Relaxed structures from a DFT study of P substituting for Al at the (211) twin boundary in θ-CuAl2

They can include metastable forms and reference structures, such as a clean host or a free molecule. Learned potentials proposed many of the starting structures, and made any amorphous part.

A periodic cell (Al95Cu48P), relaxed in r2SCAN with the first 24 atoms held:
144
Lattice="6.8402 -4.8015 0 1.689 9.603 0 0 0 28.1067" pbc="T T T"
Cu 1.464 2.077 0.713
Cu 2.308 6.878 0.713
Al 4.456 -0.753 1.02
Al 5.3 4.048 1.02
Al 5.98 -3.622 1.318
Al 6.825 1.18 1.318
Al 1.536 -0.371 1.495
Al 2.381 4.43 1.495
Al 3.8 1.877 1.702
Al 4.644 6.678 1.702
Cu 6.787 -1.255 1.821
Cu 7.631 3.546 1.821
Cu 1.587 2.341 26.371
Cu 2.431 7.142 26.371
Al 5.429 0.671 26.752
Al 6.273 5.473 26.752
Al 0.71 0.084 27.033
Al 1.554 4.885 27.033
Al 2.979 -1.721 27.088
Al 3.823 3.08 27.088
Al 6.177 -1.979 27.387
Al 7.022 2.823 27.387
Cu 3.087 0.707 27.653
Cu 3.932 5.509 27.653
Cu 5.321 0.287 3.059
Cu 6.167 5.087 3.058
Al 1.448 2.039 3.264
Al 2.295 6.842 3.265
Al 5.308 -2.2 3.71
Al 2.996 -0.589 3.68
Al 6.152 2.602 3.713
Al 3.842 4.213 3.68
Al 7.629 -0.105 4.014
Al 8.476 4.699 4.012
Cu 3.798 1.741 4.245
Cu 4.643 6.542 4.242
Cu 2.284 3.191 5.406
Cu 3.131 7.994 5.409
Al 5.288 0.198 5.614
Al 6.136 5.002 5.612
Al 6.788 -2.463 5.939
Al 7.633 2.34 5.938
Al 2.301 0.724 6.067
Al 3.144 5.525 6.061
Al 3.801 -1.921 6.357
Al 4.64 2.885 6.356
Cu 7.631 -0.138 6.567
Cu 8.476 4.666 6.567
Cu 5.287 -3.471 7.742
Cu 6.131 1.332 7.738
Al 2.273 3.107 7.963
Al 3.121 7.909 7.959
Al 3.786 0.466 8.305
Al 4.623 5.272 8.295
Al 6.121 -1.147 8.36
Al 6.954 3.658 8.355
Al 0.79 0.978 8.711
Al 1.632 5.775 8.705
Cu 3.778 -2.003 8.91
Cu 4.614 2.802 8.901
Cu 2.272 -0.571 10.097
Cu 3.123 4.243 10.11
Al 5.276 -3.521 10.286
Al 6.111 1.273 10.268
Al 1.628 8.173 10.547
Al 0.78 3.367 10.563
Al 3.134 1.77 10.738
Al 4.002 6.554 10.749
Al 4.605 -0.821 11.043
Al 5.46 3.975 11.023
Cu 0.795 0.88 11.285
Cu 1.619 5.682 11.262
Cu 6.1 -2.369 12.335
Cu 6.952 2.45 12.312
Al 2.203 -0.796 12.647
Al 3.095 4.112 12.69
Al 4.716 1.7 12.933
Al 6.936 -0.091 12.976
Al 7.833 4.684 13
Al 5.546 6.49 13.03
Al 1.542 1.964 13.352
Al 2.301 6.712 13.385
Cu 4.551 -0.715 13.599
Cu 5.42 4.055 13.608
Cu 6.224 -2.043 14.768
P 3.195 0.779 14.834
Cu 6.987 2.672 14.783
Al 4.071 5.512 15.072
Al 1.685 3.682 15.368
Al 2.457 8.425 15.397
Al 6.991 5.181 15.537
Al 6.211 0.36 15.612
Al 3.882 -1.908 15.736
Al 4.616 2.763 15.738
Cu 0.9 1.296 15.88
Cu 1.758 6.084 15.906
Cu 2.438 -0.204 16.983
Cu 3.217 4.51 17.113
Al 6.24 -2.006 17.316
Al 7.088 2.8 17.321
Al 5.534 5.408 17.728
Al 3.249 7.051 17.727
Al 4.724 0.612 17.787
Al 2.356 2.231 17.821
Al 0.099 0.137 18.047
Al 0.92 4.922 18.087
Cu 3.884 -1.701 18.256
Cu 4.742 3.071 18.28
Cu 5.403 -3.168 19.435
Cu 6.275 1.644 19.473
Al 2.405 -0.181 19.632
Al 3.257 4.613 19.67
Al 0.888 2.488 20.021
Al 1.772 7.289 19.976
Al 5.402 -0.709 20.119
Al 6.244 4.104 20.11
Al 3.906 1.931 20.409
Al 4.74 6.748 20.384
Cu 0.071 0.155 20.602
Cu 0.919 4.961 20.633
Cu 2.418 3.48 21.794
Cu 3.257 8.282 21.783
Al 5.411 -3.106 22.003
Al 6.265 1.696 22.028
Al 3.915 -0.477 22.35
Al 1.574 1.151 22.405
Al 4.766 4.324 22.354
Al 2.426 5.954 22.415
Al 7.752 3.831 22.748
Al 6.907 -0.981 22.758
Cu 4.76 6.796 22.95
Cu 3.917 1.99 22.956
Cu 5.405 0.547 24.166
Cu 6.25 5.354 24.165
Al 2.416 3.511 24.326
Al 3.261 8.313 24.322
Al 6.899 -3.384 24.602
Al 7.741 1.416 24.61
Al 4.527 -1.78 24.81
Al 5.373 3.023 24.813
Al 3.074 0.814 25.084
Al 3.92 5.618 25.082
Cu 6.906 -0.905 25.313
Cu 7.753 3.899 25.309

A periodic cell (Al95Cu48P), relaxed in r2SCAN with the first 24 atoms held:
144
Lattice="6.8402 -4.8015 0 1.689 9.603 0 0 0 28.1067" pbc="T T T"
Cu 1.464 2.077 0.713
Cu 2.308 6.878 0.713
Al 4.456 -0.753 1.02
Al 5.3 4.048 1.02
Al 5.98 -3.622 1.318
Al 6.825 1.18 1.318
Al 1.536 -0.371 1.495
Al 2.381 4.43 1.495
Al 3.8 1.877 1.702
Al 4.644 6.678 1.702
Cu 6.787 -1.255 1.821
Cu 7.631 3.546 1.821
Cu 1.587 2.341 26.371
Cu 2.431 7.142 26.371
Al 5.429 0.671 26.752
Al 6.273 5.473 26.752
Al 0.71 0.084 27.033
Al 1.554 4.885 27.033
Al 2.979 -1.721 27.088
Al 3.823 3.08 27.088
Al 6.177 -1.979 27.387
Al 7.022 2.823 27.387
Cu 3.087 0.707 27.653
Cu 3.932 5.509 27.653
Cu 5.33 0.292 3.055
Cu 6.175 5.094 3.059
Al 1.459 2.052 3.266
Al 2.305 6.856 3.27
Al 5.319 -2.192 3.711
Al 3.008 -0.575 3.675
Al 6.163 2.608 3.709
Al 3.854 4.23 3.675
Al 7.642 -0.092 4.005
Al 8.488 4.71 4.011
Cu 3.812 1.754 4.239
Cu 4.66 6.56 4.242
Cu 2.307 3.21 5.406
Cu 3.155 8.016 5.414
Al 5.313 0.219 5.609
Al 6.165 5.035 5.618
Al 6.807 -2.435 5.931
Al 7.661 2.37 5.923
Al 2.328 0.743 6.063
Al 3.174 5.548 6.059
Al 4.673 2.908 6.339
Al 3.824 -1.897 6.368
Cu 7.664 -0.107 6.555
Cu 8.508 4.695 6.568
Cu 5.33 -3.435 7.748
Cu 6.167 1.37 7.717
Al 2.314 3.141 7.953
Al 3.159 7.96 7.985
Al 6.13 -1.104 8.326
Al 3.82 0.498 8.284
Al 4.666 5.321 8.282
Al 7.003 3.699 8.353
Al 0.836 1.008 8.727
Al 1.668 5.821 8.682
Cu 3.817 -1.968 8.935
Cu 4.666 2.852 8.877
Cu 2.319 -0.515 10.142
Cu 3.167 4.288 10.094
Al 6.135 1.314 10.244
Al 5.369 -3.464 10.299
Al 0.812 3.41 10.484
Al 1.676 8.232 10.566
Al 3.224 1.805 10.681
Al 4.056 6.595 10.774
Al 4.665 -0.798 11.046
Al 5.507 4.041 11.002
Cu 1.644 5.709 11.232
Cu 0.891 0.95 11.371
Cu 6.95 2.498 12.27
Cu 6.217 -2.309 12.368
Al 3.057 4.037 12.63
Al 2.238 -0.83 12.695
Al 6.875 0.038 12.895
Al 4.727 1.734 12.99
Al 7.833 4.67 13.004
Al 5.654 6.51 13.07
Al 2.275 6.684 13.358
P 1.542 2.204 13.474
Cu 4.56 -0.683 13.601
Cu 5.383 4.088 13.577
Cu 6.991 2.665 14.738
Cu 6.137 -2.12 14.792
Al 3.095 0.797 14.984
Al 4.039 5.533 15.057
Al 2.484 8.392 15.356
Al 6.075 0.359 15.52
Al 1.545 3.577 15.539
Al 6.915 5.119 15.534
Al 4.663 2.896 15.747
Al 3.827 -1.869 15.752
Cu 1.695 6.023 15.859
Cu 0.766 1.197 15.972
Cu 2.316 -0.298 17.084
Cu 3.176 4.507 17.115
Al 7.017 2.719 17.299
Al 6.19 -2.047 17.353
Al 4.649 0.568 17.723
Al 5.489 5.371 17.736
Al 2.344 2.164 17.77
Al 3.177 6.988 17.753
Al 6.833 -4.768 18.102
Al 0.864 4.894 18.084
Cu 3.843 -1.756 18.284
Cu 4.688 3.033 18.293
Cu 5.363 -3.215 19.464
Cu 6.209 1.588 19.466
Al 2.352 -0.225 19.657
Al 3.21 4.579 19.666
Al 0.864 2.436 19.992
Al 1.713 7.242 19.989
Al 5.349 -0.744 20.106
Al 6.195 4.055 20.106
Al 3.855 1.886 20.413
Al 4.706 6.698 20.413
Cu 0.02 0.11 20.637
Cu 0.867 4.914 20.627
Cu 2.377 3.443 21.787
Cu 3.221 8.24 21.793
Al 5.383 -3.133 22.02
Al 6.226 1.664 22.022
Al 3.881 -0.499 22.358
Al 1.55 1.113 22.407
Al 4.728 4.302 22.36
Al 2.394 5.917 22.408
Al 6.876 -1.006 22.763
Al 7.718 3.793 22.762
Cu 3.888 1.97 22.961
Cu 4.735 6.771 22.963
Cu 5.386 0.533 24.171
Cu 6.233 5.335 24.171
Al 2.399 3.5 24.32
Al 3.247 8.305 24.324
Al 6.888 -3.394 24.612
Al 7.725 1.408 24.611
Al 4.516 -1.794 24.811
Al 5.359 3.006 24.812
Al 3.06 0.8 25.091
Al 3.906 5.6 25.09
Cu 6.898 -0.911 25.313
Cu 7.744 3.89 25.312

A slab (Al95Cu48P), relaxed in r2SCAN with the first 24 atoms held:
144
Lattice="6.8402 -4.8015 0 1.689 9.603 0 0 0 39.64" pbc="T T F"
Cu 1.571 2.317 17.955
Cu 2.416 7.118 17.955
Al 5.417 0.649 18.338
Al 6.262 5.45 18.338
Al 0.703 0.057 18.611
Al 1.547 4.858 18.611
Al 2.96 -1.743 18.666
Al 3.805 3.059 18.666
Al 6.166 -2.003 18.966
Al 7.01 2.799 18.966
Cu 3.075 0.682 19.226
Cu 3.92 5.484 19.226
Cu 1.445 2.041 20.403
Cu 2.289 6.843 20.403
Al 4.431 -0.789 20.708
Al 5.276 4.013 20.708
Al 5.963 -3.666 20.989
Al 6.808 1.135 20.989
Al 1.511 -0.405 21.178
Al 2.356 4.396 21.178
Al 3.778 1.839 21.382
Al 4.623 6.64 21.382
Cu 6.763 -1.296 21.505
Cu 7.607 3.505 21.505
Cu 6.272 -1.974 6.478
Cu 7.116 2.827 6.477
Al 3.359 1.127 6.884
Al 4.204 5.929 6.884
Al 6.203 0.476 6.979
Al 7.047 5.277 6.983
Al 1.707 3.534 7.052
Al 2.55 8.335 7.054
Al 4.051 -1.525 7.246
Al 4.896 3.276 7.245
Cu 0.911 1.219 7.473
Cu 1.756 6.02 7.47
Cu 2.389 -0.258 8.72
Cu 3.234 4.543 8.72
Al 6.266 -2.082 8.969
Al 7.11 2.719 8.967
Al 4.766 0.568 9.299
Al 5.608 5.37 9.301
Al 2.396 2.203 9.424
Al 3.24 7.004 9.424
Al 0.068 0.074 9.655
Al 0.913 4.876 9.653
Cu 3.916 -1.746 9.848
Cu 4.76 3.055 9.847
Cu 5.395 -3.218 11.072
Cu 6.24 1.583 11.07
Al 2.408 -0.237 11.269
Al 3.253 4.564 11.268
Al 0.891 2.426 11.59
Al 1.736 7.227 11.59
Al 5.386 -0.746 11.687
Al 6.231 4.055 11.686
Al 3.903 1.905 11.992
Al 4.747 6.706 11.993
Cu 0.053 0.095 12.217
Cu 0.897 4.897 12.218
Cu 2.396 3.426 13.382
Cu 3.241 8.228 13.382
Al 5.398 -3.161 13.615
Al 6.243 1.64 13.615
Al 3.894 -0.515 13.932
Al 4.74 4.287 13.932
Al 1.565 1.102 13.999
Al 2.41 5.905 13.999
Al 6.887 -1.027 14.344
Al 7.733 3.775 14.344
Cu 3.903 1.956 14.552
Cu 4.748 6.758 14.551
Cu 5.387 0.51 15.749
Cu 6.232 5.311 15.749
Al 2.401 3.473 15.912
Al 3.246 8.275 15.913
Al 6.88 -3.412 16.192
Al 7.724 1.389 16.192
Al 4.512 -1.814 16.406
Al 5.357 2.986 16.406
Al 3.059 0.781 16.673
Al 3.904 5.584 16.672
Cu 6.894 -0.93 16.895
Cu 7.739 3.871 16.895
Cu 5.307 0.256 22.729
Cu 6.149 5.059 22.741
Al 1.436 2.009 22.947
Al 2.281 6.812 22.949
Al 5.288 -2.228 23.386
Al 2.983 -0.617 23.358
Al 6.128 2.57 23.381
Al 3.826 4.184 23.354
Al 7.612 -0.133 23.687
Al 8.458 4.668 23.691
Cu 3.783 1.708 23.917
Cu 4.626 6.514 23.932
Cu 2.276 3.165 25.088
Cu 3.118 7.975 25.096
Al 5.283 0.167 25.282
Al 6.131 4.981 25.297
Al 6.773 -2.484 25.608
Al 7.622 2.324 25.608
Al 2.295 0.698 25.739
Al 3.127 5.505 25.738
Al 3.79 -1.936 26.037
Al 4.639 2.835 26.017
Cu 7.621 -0.155 26.227
Cu 8.472 4.647 26.248
Cu 5.292 -3.481 27.417
Cu 6.138 1.308 27.409
Al 2.267 3.092 27.634
Al 3.13 7.952 27.677
Al 4.644 5.261 27.941
Al 6.118 -1.16 28.032
Al 3.76 0.466 27.972
Al 6.974 3.643 28.052
Al 1.642 5.776 28.348
Al 0.776 0.974 28.43
Cu 4.63 2.774 28.544
Cu 3.773 -1.994 28.575
Cu 3.136 4.25 29.725
Cu 2.286 -0.528 29.86
Al 5.316 -3.481 29.978
Al 6.154 1.313 29.97
Al 0.782 3.413 30.214
Al 3.128 1.811 30.347
Al 4.009 6.547 30.3
Al 1.625 8.264 30.267
Al 5.537 3.963 30.603
Al 4.655 -0.846 30.657
Cu 1.64 5.717 30.916
Cu 0.772 1.016 30.992
Cu 7.042 2.499 32.133
Cu 6.123 -2.307 32.161
Al 3.301 4.413 32.254
Al 2.419 -0.132 32.49
Al 6.813 0.041 32.458
Al 4.657 1.727 32.59
Al 5.425 6.484 32.646
Al 2.68 7.12 32.683
Al 7.786 4.717 32.894
Cu 4.608 -0.733 33.145
Cu 5.464 4.041 33.133
P 0.912 1.433 33.459

A slab (Al95Cu48P), relaxed in r2SCAN with the first 24 atoms held:
144
Lattice="6.8402 -4.8015 0 1.689 9.603 0 0 0 39.64" pbc="T T F"
Cu 1.571 2.317 17.955
Cu 2.416 7.118 17.955
Al 5.417 0.649 18.338
Al 6.262 5.45 18.338
Al 0.703 0.057 18.611
Al 1.547 4.858 18.611
Al 2.96 -1.743 18.666
Al 3.805 3.059 18.666
Al 6.166 -2.003 18.966
Al 7.01 2.799 18.966
Cu 3.075 0.682 19.226
Cu 3.92 5.484 19.226
Cu 1.445 2.041 20.403
Cu 2.289 6.843 20.403
Al 4.431 -0.789 20.708
Al 5.276 4.013 20.708
Al 5.963 -3.666 20.989
Al 6.808 1.135 20.989
Al 1.511 -0.405 21.178
Al 2.356 4.396 21.178
Al 3.778 1.839 21.382
Al 4.623 6.64 21.382
Cu 6.763 -1.296 21.505
Cu 7.607 3.505 21.505
Cu 6.273 -1.972 6.477
Cu 7.118 2.829 6.476
Al 3.36 1.129 6.883
Al 4.204 5.929 6.881
Al 6.204 0.478 6.98
Al 7.049 5.279 6.98
Al 1.708 3.535 7.051
Al 2.553 8.337 7.05
Al 4.052 -1.525 7.245
Al 4.897 3.278 7.244
Cu 0.912 1.22 7.472
Cu 1.757 6.022 7.47
Cu 2.39 -0.257 8.719
Cu 3.235 4.545 8.719
Al 6.267 -2.081 8.968
Al 7.111 2.72 8.966
Al 4.766 0.57 9.299
Al 5.61 5.372 9.299
Al 2.397 2.204 9.423
Al 3.241 7.005 9.422
Al 0.069 0.075 9.653
Al 0.914 4.878 9.653
Cu 3.917 -1.745 9.847
Cu 4.761 3.056 9.847
Cu 5.396 -3.218 11.07
Cu 6.241 1.584 11.07
Al 2.409 -0.237 11.268
Al 3.253 4.565 11.268
Al 0.892 2.426 11.59
Al 1.737 7.229 11.589
Al 5.387 -0.745 11.686
Al 6.231 4.056 11.685
Al 3.903 1.905 11.992
Al 4.748 6.706 11.992
Cu 0.053 0.097 12.216
Cu 0.898 4.898 12.216
Cu 2.396 3.427 13.382
Cu 3.241 8.229 13.381
Al 5.398 -3.16 13.615
Al 6.243 1.641 13.614
Al 3.895 -0.514 13.931
Al 4.74 4.287 13.932
Al 1.566 1.103 13.999
Al 2.41 5.906 13.999
Al 6.888 -1.026 14.344
Al 7.733 3.775 14.344
Cu 3.903 1.957 14.551
Cu 4.748 6.758 14.55
Cu 5.387 0.51 15.748
Cu 6.232 5.312 15.749
Al 2.4 3.473 15.912
Al 3.247 8.275 15.912
Al 6.88 -3.412 16.192
Al 7.724 1.389 16.192
Al 4.512 -1.813 16.404
Al 5.358 2.987 16.406
Al 3.059 0.781 16.673
Al 3.904 5.585 16.671
Cu 6.893 -0.93 16.895
Cu 7.739 3.871 16.895
Cu 5.304 0.254 22.732
Cu 6.147 5.059 22.739
Al 1.434 2.01 22.95
Al 2.28 6.813 22.95
Al 5.285 -2.229 23.383
Al 2.979 -0.616 23.361
Al 6.129 2.57 23.379
Al 3.828 4.188 23.357
Al 7.611 -0.13 23.685
Al 8.454 4.669 23.697
Cu 3.785 1.712 23.915
Cu 4.625 6.518 23.934
Cu 2.273 3.17 25.086
Cu 3.113 7.974 25.102
Al 5.276 0.166 25.283
Al 6.126 4.985 25.298
Al 6.771 -2.482 25.61
Al 7.619 2.326 25.605
Al 2.278 0.706 25.723
Al 3.126 5.505 25.743
Al 3.778 -1.933 26.048
Al 4.634 2.844 26.014
Cu 7.618 -0.15 26.226
Cu 8.461 4.656 26.254
Cu 5.272 -3.475 27.433
Cu 6.128 1.305 27.403
Al 2.268 3.107 27.633
Al 3.111 7.953 27.684
Al 6.09 -1.147 28.025
Al 3.745 0.467 27.958
Al 6.942 3.644 28.01
Al 4.614 5.267 27.958
Al 0.769 1.004 28.422
Al 1.633 5.773 28.373
Cu 4.627 2.778 28.542
Cu 3.752 -1.978 28.594
Cu 3.113 4.237 29.766
Cu 2.255 -0.516 29.88
Al 5.274 -3.466 29.987
Al 6.161 1.286 29.967
Al 0.759 3.431 30.201
Al 1.583 8.225 30.182
Al 3.138 1.786 30.321
Al 3.988 6.548 30.322
Al 5.475 3.938 30.614
Al 4.62 -0.836 30.693
Cu 0.74 1.021 30.983
Cu 1.667 5.721 30.999
Cu 7.003 2.477 32.133
Cu 6.073 -2.337 32.211
Al 2.938 3.861 32.299
Al 6.836 -0.005 32.498
Al 7.539 4.797 32.523
Al 2.418 0.006 32.562
Al 4.692 1.677 32.609
Al 2.669 7.335 32.623
Al 5.366 6.535 32.664
P 1.351 2.137 33.099
Cu 5.257 4.055 33.069
Cu 4.592 -0.722 33.182

A slab (Al95Cu48P), relaxed in r2SCAN with the first 24 atoms held:
144
Lattice="6.8402 -4.8015 0 1.689 9.603 0 0 0 39.64" pbc="T T F"
Cu 1.571 2.317 17.955
Cu 2.416 7.118 17.955
Al 5.417 0.649 18.338
Al 6.262 5.45 18.338
Al 0.703 0.057 18.611
Al 1.547 4.858 18.611
Al 2.96 -1.743 18.666
Al 3.805 3.059 18.666
Al 6.166 -2.003 18.966
Al 7.01 2.799 18.966
Cu 3.075 0.682 19.226
Cu 3.92 5.484 19.226
Cu 1.445 2.041 20.403
Cu 2.289 6.843 20.403
Al 4.431 -0.789 20.708
Al 5.276 4.013 20.708
Al 5.963 -3.666 20.989
Al 6.808 1.135 20.989
Al 1.511 -0.405 21.178
Al 2.356 4.396 21.178
Al 3.778 1.839 21.382
Al 4.623 6.64 21.382
Cu 6.763 -1.296 21.505
Cu 7.607 3.505 21.505
Cu 6.272 -1.973 6.477
Cu 7.116 2.828 6.477
Al 3.36 1.127 6.885
Al 4.204 5.929 6.883
Al 6.203 0.477 6.98
Al 7.048 5.278 6.981
Al 1.707 3.535 7.053
Al 2.551 8.337 7.053
Al 4.051 -1.525 7.245
Al 4.896 3.278 7.245
Cu 0.912 1.22 7.472
Cu 1.756 6.021 7.471
Cu 2.389 -0.258 8.721
Cu 3.234 4.544 8.721
Al 6.266 -2.081 8.968
Al 7.111 2.72 8.967
Al 4.766 0.569 9.3
Al 5.61 5.371 9.3
Al 2.396 2.203 9.425
Al 3.24 7.004 9.424
Al 0.068 0.075 9.654
Al 0.913 4.877 9.654
Cu 3.916 -1.746 9.848
Cu 4.76 3.056 9.847
Cu 5.396 -3.218 11.07
Cu 6.241 1.584 11.07
Al 2.408 -0.236 11.269
Al 3.253 4.566 11.269
Al 0.891 2.427 11.591
Al 1.736 7.228 11.591
Al 5.387 -0.746 11.686
Al 6.232 4.056 11.685
Al 3.904 1.905 11.992
Al 4.748 6.707 11.992
Cu 0.053 0.097 12.217
Cu 0.898 4.898 12.218
Cu 2.398 3.428 13.382
Cu 3.241 8.23 13.383
Al 5.398 -3.16 13.615
Al 6.244 1.641 13.615
Al 3.896 -0.514 13.93
Al 4.74 4.288 13.93
Al 1.566 1.105 13.998
Al 2.41 5.906 14
Al 6.888 -1.026 14.344
Al 7.733 3.775 14.344
Cu 3.904 1.957 14.551
Cu 4.748 6.758 14.55
Cu 5.387 0.51 15.75
Cu 6.231 5.311 15.75
Al 2.401 3.474 15.912
Al 3.247 8.276 15.913
Al 6.879 -3.411 16.191
Al 7.724 1.389 16.193
Al 4.512 -1.814 16.404
Al 5.358 2.987 16.405
Al 3.059 0.782 16.673
Al 3.903 5.584 16.671
Cu 6.894 -0.93 16.895
Cu 7.739 3.872 16.895
Cu 5.308 0.254 22.735
Cu 6.151 5.057 22.738
Al 1.438 2.011 22.946
Al 2.281 6.811 22.945
Al 2.984 -0.619 23.346
Al 5.29 -2.233 23.386
Al 6.133 2.57 23.383
Al 3.827 4.182 23.352
Al 7.619 -0.127 23.689
Al 8.461 4.669 23.685
Cu 3.786 1.709 23.917
Cu 4.63 6.507 23.93
Cu 2.279 3.168 25.085
Cu 3.122 7.971 25.076
Al 5.285 0.171 25.282
Al 6.133 4.962 25.292
Al 6.783 -2.491 25.607
Al 7.621 2.313 25.612
Al 2.281 0.701 25.718
Al 3.126 5.501 25.736
Al 3.796 -1.962 26.023
Al 4.632 2.842 26.028
Cu 7.616 -0.157 26.232
Cu 8.473 4.635 26.238
Cu 5.303 -3.509 27.417
Cu 6.118 1.299 27.417
Al 2.272 3.107 27.633
Al 3.13 7.919 27.635
Al 3.781 0.42 27.921
Al 6.114 -1.175 28.026
Al 4.63 5.25 27.955
Al 6.984 3.627 28.051
Al 1.636 5.772 28.348
Al 0.819 0.97 28.389
Cu 3.777 -2.041 28.551
Cu 4.637 2.772 28.585
Cu 2.303 -0.555 29.767
Cu 3.13 4.25 29.75
Al 5.349 -3.53 29.96
Al 6.122 1.241 29.974
Al 0.765 3.372 30.213
Al 1.651 8.18 30.23
Al 3.138 1.767 30.305
Al 3.975 6.564 30.345
Al 4.625 -0.93 30.662
Al 5.502 3.962 30.651
Cu 1.59 5.689 30.898
Cu 0.851 0.925 31.026
Cu 6.133 -2.441 32.104
Cu 6.955 2.41 32.112
Al 3.191 4.328 32.311
Al 2.408 -0.589 32.36
Al 6.85 -0.088 32.52
P 2.399 1.992 32.634
Al 7.705 4.693 32.553
Al 5.426 6.401 32.637
Al 4.731 1.535 32.728
Al 2.498 6.969 32.807
Cu 5.43 3.969 33.128
Cu 4.66 -0.917 33.153

A slab (Al95Cu48P), relaxed in r2SCAN with the first 24 atoms held:
144
Lattice="6.8402 -4.8015 0 1.689 9.603 0 0 0 39.64" pbc="T T F"
Cu 1.571 2.317 17.955
Cu 2.416 7.118 17.955
Al 5.417 0.649 18.338
Al 6.262 5.45 18.338
Al 0.703 0.057 18.611
Al 1.547 4.858 18.611
Al 2.96 -1.743 18.666
Al 3.805 3.059 18.666
Al 6.166 -2.003 18.966
Al 7.01 2.799 18.966
Cu 3.075 0.682 19.226
Cu 3.92 5.484 19.226
Cu 1.445 2.041 20.403
Cu 2.289 6.843 20.403
Al 4.431 -0.789 20.708
Al 5.276 4.013 20.708
Al 5.963 -3.666 20.989
Al 6.808 1.135 20.989
Al 1.511 -0.405 21.178
Al 2.356 4.396 21.178
Al 3.778 1.839 21.382
Al 4.623 6.64 21.382
Cu 6.763 -1.296 21.505
Cu 7.607 3.505 21.505
Cu 6.271 -1.973 6.477
Cu 7.115 2.829 6.478
Al 3.357 1.127 6.884
Al 4.202 5.929 6.882
Al 6.202 0.476 6.983
Al 7.046 5.279 6.979
Al 1.706 3.535 7.051
Al 2.55 8.337 7.053
Al 4.05 -1.524 7.245
Al 4.894 3.278 7.245
Cu 0.911 1.22 7.471
Cu 1.755 6.022 7.471
Cu 2.388 -0.257 8.721
Cu 3.233 4.545 8.72
Al 6.265 -2.081 8.967
Al 7.109 2.721 8.968
Al 4.763 0.569 9.301
Al 5.608 5.371 9.299
Al 2.394 2.204 9.424
Al 3.239 7.005 9.424
Al 0.068 0.076 9.654
Al 0.913 4.878 9.655
Cu 3.914 -1.746 9.847
Cu 4.759 3.056 9.847
Cu 5.395 -3.218 11.07
Cu 6.24 1.585 11.071
Al 2.408 -0.236 11.269
Al 3.252 4.566 11.269
Al 0.89 2.428 11.591
Al 1.735 7.228 11.592
Al 5.386 -0.746 11.685
Al 6.231 4.056 11.684
Al 3.902 1.906 11.992
Al 4.747 6.707 11.992
Cu 0.052 0.097 12.218
Cu 0.896 4.899 12.218
Cu 2.396 3.428 13.383
Cu 3.241 8.23 13.383
Al 5.397 -3.16 13.615
Al 6.242 1.641 13.616
Al 3.896 -0.514 13.929
Al 4.739 4.287 13.929
Al 1.565 1.105 13.999
Al 2.409 5.906 14
Al 6.887 -1.027 14.344
Al 7.733 3.775 14.345
Cu 3.903 1.957 14.551
Cu 4.747 6.757 14.55
Cu 5.386 0.509 15.75
Cu 6.231 5.31 15.749
Al 2.401 3.474 15.913
Al 3.247 8.275 15.914
Al 6.878 -3.411 16.193
Al 7.722 1.39 16.193
Al 4.512 -1.815 16.403
Al 5.357 2.987 16.404
Al 3.059 0.782 16.673
Al 3.902 5.582 16.672
Cu 6.893 -0.93 16.896
Cu 7.738 3.872 16.896
Cu 5.308 0.256 22.739
Cu 6.15 5.059 22.738
Al 1.438 2.005 22.944
Al 2.277 6.812 22.944
Al 5.287 -2.233 23.385
Al 2.982 -0.618 23.353
Al 6.132 2.573 23.378
Al 3.826 4.184 23.354
Al 7.62 -0.137 23.685
Al 8.455 4.668 23.686
Cu 3.785 1.711 23.917
Cu 4.623 6.511 23.927
Cu 2.278 3.163 25.082
Cu 3.113 7.974 25.077
Al 5.273 0.174 25.283
Al 6.118 4.965 25.291
Al 6.778 -2.48 25.612
Al 7.626 2.324 25.608
Al 2.289 0.703 25.74
Al 3.122 5.5 25.742
Al 3.77 -1.947 26.022
Al 4.612 2.853 26.045
Cu 7.614 -0.157 26.22
Cu 8.463 4.656 26.237
Cu 5.261 -3.49 27.402
Cu 6.113 1.331 27.372
Al 2.272 3.123 27.645
Al 3.106 7.943 27.642
Al 6.081 -1.153 27.997
Al 3.771 0.493 27.997
Al 6.959 3.646 28.039
Al 4.598 5.266 27.987
Al 1.637 5.778 28.326
Al 0.766 0.996 28.375
Cu 3.734 -2.004 28.54
Cu 4.602 2.781 28.635
Cu 2.288 -0.474 29.782
Cu 3.105 4.245 29.827
Al 6.143 1.245 29.873
Al 5.303 -3.473 29.963
Al 0.74 3.415 30.189
Al 1.607 8.262 30.233
Al 3.928 6.624 30.364
Al 4.627 -0.903 30.593
Al 5.478 4.04 30.627
Al 3.357 1.761 30.686
Cu 1.556 5.774 30.854
Cu 0.798 1.015 30.983
Cu 6.848 2.451 32.054
Cu 6.022 -2.326 32.172
Al 2.209 -0.56 32.318
Al 3.17 4.551 32.407
Al 6.753 0.026 32.47
Al 7.652 4.769 32.54
Al 5.353 6.49 32.658
P 4.68 1.693 32.805
Al 1.585 2.482 32.806
Al 2.319 7.057 32.853
Cu 4.473 -0.637 33.091
Cu 5.372 3.975 33.154
